Relaxed surfaces of TaHf2N3O2 (Cmcm)

Miller indices refer to the conventional cell with roughly a = 4.0 Å, b = 10.4 Å, c = 10.4 Å. A slab's termination, or an adsorbate's site, needn't be the most stable one. Unless it was free, the lattice is the bulk crystal's, which may come from another functional.

A (110) slab (12 Hf, 18 N, 12 O and 6 Ta atoms), relaxed in r2SCAN:
48
Lattice="5.5567 0 0 0 10.2726 0 0 0 24.822" pbc="T T F"
N 1.324 6.025 7.526
N 1.324 9.383 7.526
N 1.8 2.568 7.78
Ta 2.164 7.704 8.149
Hf 2.636 0.65 8.155
Hf 2.636 4.486 8.155
O 3.718 6.374 8.476
O 3.718 9.035 8.476
O 4.604 1.219 8.701
O 4.604 3.918 8.701
Hf 5.523 5.812 9.14
Hf 5.523 9.597 9.14
Ta 0.482 2.568 9.254
N 1.051 7.704 9.695
N 1.493 0.799 9.779
N 1.493 4.337 9.779
N 5.257 5.971 11.268
N 5.257 9.438 11.268
N 0.172 2.568 11.416
Ta 0.676 7.704 11.778
Hf 1.202 0.669 11.873
Hf 1.202 4.467 11.873
O 2.139 6.367 12.292
O 2.139 9.042 12.292
O 3.058 1.231 12.53
O 3.058 3.906 12.53
Hf 3.995 5.805 12.949
Hf 3.995 9.604 12.949
Ta 4.521 2.568 13.044
N 5.025 7.704 13.406
N 5.497 0.835 13.554
N 5.497 4.302 13.554
N 3.703 5.935 15.043
N 3.703 9.474 15.043
N 4.145 2.568 15.127
Ta 4.715 7.704 15.568
Hf 5.23 0.675 15.682
Hf 5.23 4.461 15.682
O 0.593 6.355 16.121
O 0.593 9.054 16.121
O 1.479 1.238 16.346
O 1.479 3.899 16.346
Ta 3.033 2.568 16.672
Hf 2.56 5.786 16.667
Hf 2.56 9.623 16.667
N 3.397 7.704 17.042
N 3.872 0.889 17.296
N 3.872 4.247 17.296

A (100) slab (24 Hf, 36 N, 24 O and 12 Ta atoms), relaxed in r2SCAN:
96
Lattice="10.2726 0 0 0 10.3473 0 0 0 25.1361" pbc="T T F"
O 6.357 0.4 7.376
O 9.052 0.4 7.376
O 1.221 9.947 7.376
O 3.916 9.947 7.376
N 2.568 2.484 7.548
N 6.056 3.003 7.493
N 9.353 3.003 7.493
N 0.92 7.344 7.493
N 4.216 7.344 7.493
N 7.704 7.863 7.548
Hf 0.648 1.563 7.566
Hf 4.488 1.563 7.566
Hf 5.784 8.784 7.566
Hf 9.625 8.784 7.566
Ta 7.704 1.95 7.749
Ta 2.568 8.398 7.749
Ta 2.568 3.125 9.409
Ta 7.704 7.222 9.409
N 0.782 2.022 9.51
N 4.354 2.022 9.51
Hf 5.825 3.676 9.474
Hf 9.584 3.676 9.474
O 1.223 4.672 9.476
O 3.913 4.672 9.476
O 6.36 5.675 9.476
O 9.049 5.675 9.476
Hf 0.688 6.672 9.474
Hf 4.448 6.672 9.474
N 5.919 8.325 9.51
N 9.49 8.325 9.51
N 7.704 2.442 9.601
N 2.568 7.906 9.601
N 2.568 2.604 11.519
N 5.972 3.123 11.549
N 9.437 3.123 11.549
N 0.836 7.224 11.549
N 4.301 7.224 11.549
N 7.704 7.743 11.519
O 6.368 0.471 11.596
O 9.041 0.471 11.596
Hf 0.666 1.498 11.565
Hf 4.47 1.498 11.565
Hf 5.802 8.849 11.565
Hf 9.607 8.849 11.565
O 1.232 9.876 11.596
O 3.904 9.876 11.596
Ta 7.704 2.023 11.66
Ta 2.568 8.324 11.66
Ta 2.568 3.15 13.476
O 1.232 4.702 13.54
O 3.904 4.702 13.54
O 6.368 5.645 13.54
O 9.041 5.645 13.54
Ta 7.704 7.197 13.476
N 0.836 2.051 13.588
N 4.301 2.051 13.588
N 7.704 2.569 13.617
Hf 5.802 3.675 13.571
Hf 9.607 3.675 13.571
Hf 0.666 6.672 13.571
Hf 4.47 6.672 13.571
N 2.568 7.778 13.617
N 5.972 8.297 13.588
N 9.437 8.297 13.588
N 2.568 2.732 15.535
N 7.704 7.615 15.535
N 5.919 3.152 15.626
N 9.49 3.152 15.626
N 0.782 7.196 15.626
N 4.354 7.196 15.626
O 6.36 0.501 15.66
O 9.049 0.501 15.66
Hf 0.688 1.498 15.662
Hf 4.448 1.498 15.662
Ta 7.704 2.048 15.727
Ta 2.568 8.299 15.727
Hf 5.825 8.849 15.662
Hf 9.584 8.849 15.662
O 1.223 9.846 15.66
O 3.913 9.846 15.66
Ta 2.568 3.224 17.387
Ta 7.704 7.123 17.387
N 0.92 2.17 17.643
N 4.216 2.17 17.643
N 7.704 2.69 17.588
Hf 5.784 3.611 17.57
Hf 9.625 3.611 17.57
Hf 0.648 6.737 17.57
Hf 4.488 6.737 17.57
N 2.568 7.658 17.588
N 6.056 8.177 17.643
N 9.353 8.177 17.643
O 1.221 4.773 17.76
O 3.916 4.773 17.76
O 6.357 5.574 17.76
O 9.052 5.574 17.76

A (010) slab (8 Hf, 12 N, 8 O and 4 Ta atoms), relaxed in r2SCAN:
32
Lattice="4.0544 0 0 0 10.2726 0 0 0 24.3988" pbc="T T F"
O 0 6.297 7.552
O 0 9.112 7.552
Hf 0 0.511 8.665
Hf 0 4.625 8.665
Ta 0 7.704 8.83
N 2.027 0.809 9.049
N 2.027 4.327 9.049
N 2.027 7.704 9.529
N 0 2.568 9.62
Ta 2.027 2.568 10.101
N 0 5.922 10.207
N 0 9.487 10.207
Hf 2.027 5.868 10.746
Hf 2.027 9.541 10.746
O 2.027 1.238 11.689
O 2.027 3.898 11.689
O 2.027 6.374 12.71
O 2.027 9.035 12.71
Hf 2.027 0.731 13.652
Hf 2.027 4.405 13.652
N 0 0.786 14.191
N 0 4.351 14.191
Ta 2.027 7.704 14.298
N 0 7.704 14.779
N 2.027 2.568 14.869
N 2.027 5.946 15.35
N 2.027 9.463 15.35
Ta 0 2.568 15.569
Hf 0 5.647 15.733
Hf 0 9.762 15.733
O 0 1.161 16.847
O 0 3.976 16.847

A (023) slab (16 Hf, 24 N, 16 O and 8 Ta atoms), relaxed in r2SCAN:
64
Lattice="4.0544 0 0 2.0272 18.6125 0 0 0 26.145" pbc="T T F"
O 4.054 3.158 7.59
N 4.054 6.719 8.113
O 2.027 9.05 8.085
N 2.027 0.677 8.312
N 2.027 12.994 8.276
Hf 4.054 1.423 8.523
Ta 2.027 7.161 8.496
Hf 2.027 10.945 8.833
Hf 4.054 13.467 8.826
Hf 4.054 4.651 8.885
N 2.027 5.183 9.227
N 4.054 11.304 9.249
O 4.054 15.548 9.228
Ta 4.054 17.575 9.309
N 2.027 17.885 9.514
O 4.054 2.597 10.138
O 2.027 7.575 10.383
O 4.054 13.386 10.89
N 2.027 10.907 11
N 4.054 5.07 11.178
Hf 2.027 5.585 11.328
Ta 4.054 11.314 11.264
N 4.054 17.503 11.287
Hf 4.054 15.31 11.616
Hf 2.027 17.872 11.692
Hf 2.027 8.893 11.938
Ta 4.054 3.237 12.027
N 2.027 15.682 12.024
N 4.054 9.446 12.094
O 4.054 1.198 12.327
N 2.027 3.652 12.368
O 2.027 6.968 12.928
O 4.054 11.893 13.217
N 4.054 15.209 13.777
O 2.027 17.663 13.818
N 4.054 3.179 14.121
N 2.027 9.416 14.051
Ta 2.027 15.624 14.118
Hf 4.054 9.968 14.207
Hf 4.054 0.989 14.453
Hf 2.027 3.551 14.529
Hf 4.054 13.276 14.817
N 2.027 1.358 14.858
Ta 2.027 7.547 14.881
N 2.027 13.792 14.967
N 4.054 7.954 15.145
O 2.027 5.476 15.255
O 4.054 11.286 15.762
O 2.027 16.264 16.007
N 4.054 0.976 16.631
Ta 2.027 1.286 16.836
O 2.027 3.313 16.917
N 2.027 7.557 16.896
N 4.054 13.678 16.918
Hf 2.027 5.394 17.319
Hf 4.054 7.916 17.312
Hf 2.027 14.21 17.26
Ta 4.054 11.7 17.649
Hf 2.027 17.438 17.622
N 4.054 18.184 17.833
N 4.054 5.867 17.869
N 2.027 12.143 18.032
O 4.054 9.811 18.06
O 2.027 15.703 18.555
